Relaxed structures from a DFT study of a vacancy of Al in Al2O3 (R-3c)

They can include metastable forms, forms that only their symmetry keeps from distorting, and reference structures, such as a clean host or a free molecule. Many lattices were held, and may come from another functional. Learned potentials proposed many of the starting structures, and made any amorphous part.

A supercell with the defect (75 Al and 114 O atoms, charge +3, net moment 4 μB), relaxed in HSE06:
189
Lattice="4.7596 10.9917 -4.3321 7.1393 -9.6178 -4.3321 -11.8989 -1.374 -4.3321" pbc="T T T"
Al 0.007 0 -11.098
Al 0.031 -2.735 -10.62
Al -2.359 1.378 -10.586
Al 2.39 1.376 -10.597
O -3.134 -5.405 -9.764
O -3.137 -2.897 -9.791
O 1.661 -2.866 -9.758
O 1.481 -0.01 -9.769
O 6.225 0.005 -9.754
O -3.097 5.387 -9.75
O -0.918 -4.091 -9.714
O -0.716 -1.256 -9.747
O 4.046 -1.265 -9.75
O -3.245 -0.001 -9.701
O -0.73 1.232 -9.695
O 4.037 1.266 -9.742
O -3.098 2.859 -9.743
O 1.656 2.858 -9.745
O -0.916 4.114 -9.744
Al -2.368 -1.454 -9.006
Al -4.809 -5.515 -8.917
Al 0.022 -5.514 -8.883
Al 2.414 -1.393 -8.921
Al 7.138 -1.372 -8.925
Al 0.01 2.748 -8.899
Al -4.74 2.777 -8.908
Al 4.757 2.759 -8.898
Al -2.4 6.866 -8.892
Al -2.462 -4.268 -8.474
Al 0.122 0.006 -8.463
Al -4.795 0.088 -8.456
Al -4.756 -8.247 -8.422
Al 2.384 -4.126 -8.425
Al 4.764 0.009 -8.418
Al 9.523 0.008 -8.439
Al -2.367 4.119 -8.425
Al 2.383 4.111 -8.417
Al -4.758 8.241 -8.435
O -1.55 -2.792 -7.863
O -3.923 -1.444 -7.762
O -3.841 -9.62 -7.584
O -6.398 -8.364 -7.57
O -1.658 -8.36 -7.577
O -4.03 -6.753 -7.582
O 0.719 -6.755 -7.572
O -6.225 -5.492 -7.581
O -1.466 -5.512 -7.577
O 3.298 -5.497 -7.579
O -4.049 -4.23 -7.588
O 0.731 -4.235 -7.576
O 5.485 -4.229 -7.58
O -6.437 -2.641 -7.582
O 3.109 -2.643 -7.577
O 7.858 -2.636 -7.607
O 0.969 -1.39 -7.631
O 5.684 -1.364 -7.575
O 10.444 -1.369 -7.588
O -6.411 -0.108 -7.584
O 3.117 -0.109 -7.582
O 7.876 -0.109 -7.582
O -3.975 1.45 -7.559
O 0.753 1.494 -7.582
O 5.503 1.475 -7.556
O 10.254 1.483 -7.582
O -6.195 2.73 -7.58
O -1.447 2.732 -7.582
O 8.078 2.746 -7.572
O 3.316 2.752 -7.576
O -4.019 3.996 -7.576
O 0.733 4.016 -7.576
O 5.496 4.002 -7.563
O -6.414 5.605 -7.577
O -1.646 5.612 -7.591
O 3.123 5.617 -7.582
O -3.841 6.864 -7.589
O 0.933 6.873 -7.56
O -6.412 8.13 -7.598
O -1.665 8.134 -7.585
O -4.035 9.727 -7.593
O -1.424 -0.258 -7.303
Al 0.005 -2.723 -6.805
Al 9.495 -2.739 -6.792
Al 7.165 1.38 -6.767
Al -7.136 -6.875 -6.741
Al -2.378 -6.886 -6.728
Al 2.362 -6.853 -6.719
Al -4.827 -2.771 -6.746
Al 4.753 -2.747 -6.747
Al -7.145 1.373 -6.733
Al -2.332 1.406 -6.689
Al 2.396 1.381 -6.741
Al -4.753 5.489 -6.74
Al -0.005 5.498 -6.733
Al 4.762 5.464 -6.708
Al -2.394 9.618 -6.729
Al -4.749 -5.529 -6.266
Al -0.01 -5.474 -6.259
Al -7.161 -1.368 -6.253
Al 2.383 -1.356 -6.27
Al 7.12 -1.399 -6.292
Al -9.522 2.734 -6.261
Al -4.776 2.745 -6.254
Al 4.768 2.742 -6.253
Al 0.025 2.78 -6.256
Al -2.381 6.862 -6.254
Al 7.154 6.861 -6.251
Al 2.373 -9.592 -6.223
Al 4.746 -5.492 -6.249
Al 2.368 6.858 -6.229
O -1.025 -1.06 -6.111
O 4.037 -9.726 -5.427
O 1.643 -8.118 -5.392
O 6.399 -8.137 -5.433
O 3.825 -6.86 -5.401
O -0.921 -6.844 -5.403
O -3.104 -5.608 -5.41
O 1.631 -5.583 -5.41
O 6.396 -5.617 -5.41
O -5.449 -4.012 -5.419
O 4.012 -4.002 -5.42
O -0.765 -3.882 -5.448
O -3.419 -2.913 -5.418
O -8.063 -2.756 -5.423
O 6.202 -2.752 -5.421
O 1.353 -2.68 -5.412
O -10.258 -1.496 -5.445
O -5.477 -1.488 -5.442
O 4.021 -1.481 -5.416
O -7.874 0.115 -5.415
O 1.629 0.122 -5.433
O 6.453 0.092 -5.367
O -3.209 0.288 -5.376
O -10.449 1.369 -5.415
O -5.691 1.371 -5.405
O 3.845 1.37 -5.411
O -0.938 1.456 -5.394
O -7.871 2.646 -5.412
O -3.134 2.616 -5.399
O 1.663 2.64 -5.412
O 6.438 2.641 -5.415
O -5.492 4.231 -5.415
O -0.736 4.243 -5.417
O 4.04 4.231 -5.401
O -3.302 5.487 -5.419
O 1.46 5.489 -5.408
O 6.221 5.501 -5.401
O -0.73 6.761 -5.424
O 4.028 6.764 -5.428
O 1.655 8.364 -5.435
O 6.398 8.356 -5.446
O 3.836 9.619 -5.45
Al 4.762 -8.236 -4.572
Al 2.385 -4.126 -4.578
Al -9.528 -0.009 -4.58
Al 4.741 -0.005 -4.558
Al -0.016 0.106 -4.606
Al -2.376 4.142 -4.557
Al 2.382 4.121 -4.568
Al 4.757 8.246 -4.591
Al -2.354 -4.169 -4.53
Al -4.85 -0.01 -4.518
Al 2.382 -6.868 -4.074
Al 4.739 -2.752 -4.103
Al -7.164 1.384 -4.082
Al 2.381 1.387 -4.091
Al -0.006 5.49 -4.095
Al 4.769 5.49 -4.078
Al 0.053 -2.853 -3.988
Al -4.791 -2.752 -4.029
Al -2.403 1.428 -4.005
O 3.077 -2.858 -3.273
O -1.65 -2.822 -3.326
O -4.023 -1.258 -3.294
O 0.664 -1.262 -3.337
O -1.479 -0.01 -3.328
O 3.288 0.003 -3.253
O 0.717 1.266 -3.258
O 3.114 -5.383 -3.245
O 0.937 -4.175 -3.236
O -6.234 -0.001 -3.241
O -4.056 1.27 -3.207
O -1.657 2.882 -3.23
O 3.109 2.865 -3.245
O 0.924 4.123 -3.249
O 3.12 5.396 -3.234
Al -2.383 -1.367 -2.425
Al 2.364 -1.371 -2.426
Al 0.001 2.759 -2.399
Al -0.009 0.009 -1.939

A supercell with the defect (75 Al and 114 O atoms, charge +3, net moment 2 μB), relaxed in HSE06:
189
Lattice="4.7596 10.9917 -4.3321 7.1393 -9.6178 -4.3321 -11.8989 -1.374 -4.3321" pbc="T T T"
Al 0.007 0 -11.098
Al 0.031 -2.736 -10.62
Al -2.359 1.379 -10.586
Al 2.39 1.375 -10.597
O -3.134 -5.405 -9.765
O -3.137 -2.899 -9.794
O 1.661 -2.866 -9.758
O 1.481 -0.01 -9.769
O 6.225 0.005 -9.754
O -3.097 5.387 -9.75
O -0.917 -4.092 -9.713
O -0.717 -1.257 -9.747
O 4.046 -1.265 -9.75
O -3.246 -0.001 -9.703
O -0.73 1.231 -9.695
O 4.037 1.265 -9.742
O -3.098 2.859 -9.744
O 1.656 2.857 -9.745
O -0.916 4.114 -9.744
Al -2.371 -1.455 -9.009
Al -4.809 -5.515 -8.917
Al 0.022 -5.514 -8.883
Al 2.414 -1.393 -8.921
Al 7.138 -1.373 -8.925
Al 0.01 2.747 -8.899
Al -4.74 2.777 -8.908
Al 4.757 2.759 -8.898
Al -2.4 6.866 -8.892
Al -2.461 -4.268 -8.475
Al 0.121 0.005 -8.464
Al -4.795 0.089 -8.456
Al -4.756 -8.247 -8.422
Al 2.384 -4.126 -8.426
Al 4.764 0.009 -8.418
Al 9.523 0.008 -8.44
Al -2.367 4.119 -8.426
Al 2.383 4.11 -8.417
Al -4.758 8.241 -8.435
O -1.55 -2.793 -7.863
O -3.923 -1.442 -7.765
O -3.841 -9.62 -7.584
O -6.398 -8.364 -7.57
O -1.658 -8.36 -7.577
O -4.03 -6.754 -7.582
O 0.719 -6.755 -7.572
O -6.225 -5.492 -7.581
O -1.465 -5.513 -7.577
O 3.298 -5.498 -7.579
O -4.048 -4.23 -7.589
O 0.731 -4.236 -7.576
O 5.485 -4.23 -7.58
O -6.437 -2.642 -7.582
O 3.109 -2.643 -7.577
O 7.857 -2.636 -7.608
O 0.968 -1.391 -7.631
O 5.683 -1.364 -7.575
O 10.444 -1.369 -7.589
O -6.411 -0.108 -7.584
O 3.116 -0.11 -7.583
O 7.876 -0.109 -7.583
O -3.975 1.451 -7.56
O 0.752 1.493 -7.582
O 5.503 1.474 -7.556
O 10.254 1.483 -7.582
O -6.195 2.73 -7.58
O -1.447 2.731 -7.582
O 8.078 2.746 -7.573
O 3.316 2.752 -7.577
O -4.019 3.995 -7.577
O 0.733 4.015 -7.577
O 5.496 4.002 -7.563
O -6.414 5.605 -7.577
O -1.646 5.612 -7.591
O 3.123 5.617 -7.582
O -3.841 6.864 -7.589
O 0.933 6.873 -7.56
O -6.412 8.13 -7.598
O -1.665 8.134 -7.585
O -4.035 9.727 -7.593
O -1.426 -0.259 -7.302
Al 0.005 -2.725 -6.806
Al 9.495 -2.739 -6.793
Al 7.166 1.38 -6.767
Al -7.136 -6.875 -6.741
Al -2.378 -6.886 -6.728
Al 2.362 -6.853 -6.719
Al -4.825 -2.771 -6.747
Al 4.753 -2.747 -6.747
Al -7.145 1.373 -6.733
Al -2.332 1.406 -6.689
Al 2.396 1.38 -6.741
Al -4.753 5.489 -6.741
Al -0.005 5.498 -6.734
Al 4.762 5.463 -6.708
Al -2.394 9.618 -6.729
Al -4.749 -5.528 -6.266
Al -0.01 -5.475 -6.259
Al -7.161 -1.368 -6.252
Al 2.383 -1.356 -6.27
Al 7.12 -1.4 -6.293
Al -9.521 2.733 -6.262
Al -4.776 2.745 -6.255
Al 4.768 2.742 -6.253
Al 0.025 2.78 -6.256
Al -2.381 6.862 -6.254
Al 7.154 6.861 -6.251
Al 2.373 -9.593 -6.224
Al 4.746 -5.492 -6.249
Al 2.368 6.857 -6.23
O -1.026 -1.06 -6.112
O 4.037 -9.726 -5.427
O 1.643 -8.119 -5.392
O 6.399 -8.137 -5.433
O 3.825 -6.86 -5.401
O -0.921 -6.845 -5.403
O -3.104 -5.608 -5.41
O 1.631 -5.583 -5.41
O 6.396 -5.617 -5.41
O -5.449 -4.012 -5.419
O 4.012 -4.002 -5.42
O -0.765 -3.882 -5.448
O -3.42 -2.914 -5.42
O -8.063 -2.756 -5.423
O 6.202 -2.752 -5.421
O 1.353 -2.68 -5.412
O -10.258 -1.496 -5.445
O -5.477 -1.488 -5.443
O 4.021 -1.481 -5.416
O -7.874 0.114 -5.415
O 1.629 0.122 -5.433
O 6.454 0.091 -5.366
O -3.209 0.29 -5.376
O -10.449 1.368 -5.416
O -5.692 1.372 -5.405
O 3.846 1.37 -5.411
O -0.938 1.456 -5.394
O -7.871 2.646 -5.412
O -3.135 2.616 -5.399
O 1.663 2.639 -5.413
O 6.438 2.641 -5.416
O -5.492 4.231 -5.415
O -0.736 4.243 -5.417
O 4.04 4.231 -5.402
O -3.302 5.487 -5.419
O 1.46 5.489 -5.409
O 6.221 5.501 -5.401
O -0.73 6.761 -5.424
O 4.028 6.763 -5.428
O 1.656 8.363 -5.435
O 6.398 8.356 -5.446
O 3.836 9.618 -5.45
Al 4.761 -8.236 -4.572
Al 2.385 -4.126 -4.578
Al -9.528 -0.009 -4.58
Al 4.741 -0.005 -4.557
Al -0.015 0.107 -4.605
Al -2.376 4.142 -4.557
Al 2.382 4.121 -4.568
Al 4.757 8.245 -4.591
Al -2.354 -4.169 -4.531
Al -4.85 -0.01 -4.519
Al 2.382 -6.868 -4.075
Al 4.739 -2.752 -4.103
Al -7.164 1.383 -4.082
Al 2.382 1.386 -4.091
Al -0.006 5.489 -4.095
Al 4.769 5.49 -4.078
Al 0.052 -2.853 -3.988
Al -4.792 -2.752 -4.029
Al -2.402 1.427 -4.004
O 3.077 -2.858 -3.273
O -1.65 -2.822 -3.326
O -4.023 -1.257 -3.294
O 0.664 -1.262 -3.337
O -1.478 -0.01 -3.327
O 3.288 0.003 -3.253
O 0.717 1.266 -3.258
O 3.114 -5.383 -3.245
O 0.937 -4.175 -3.236
O -6.234 -0.001 -3.241
O -4.055 1.27 -3.207
O -1.656 2.882 -3.23
O 3.109 2.865 -3.245
O 0.924 4.123 -3.25
O 3.12 5.396 -3.234
Al -2.383 -1.367 -2.425
Al 2.364 -1.372 -2.426
Al 0.001 2.759 -2.399
Al -0.009 0.009 -1.939
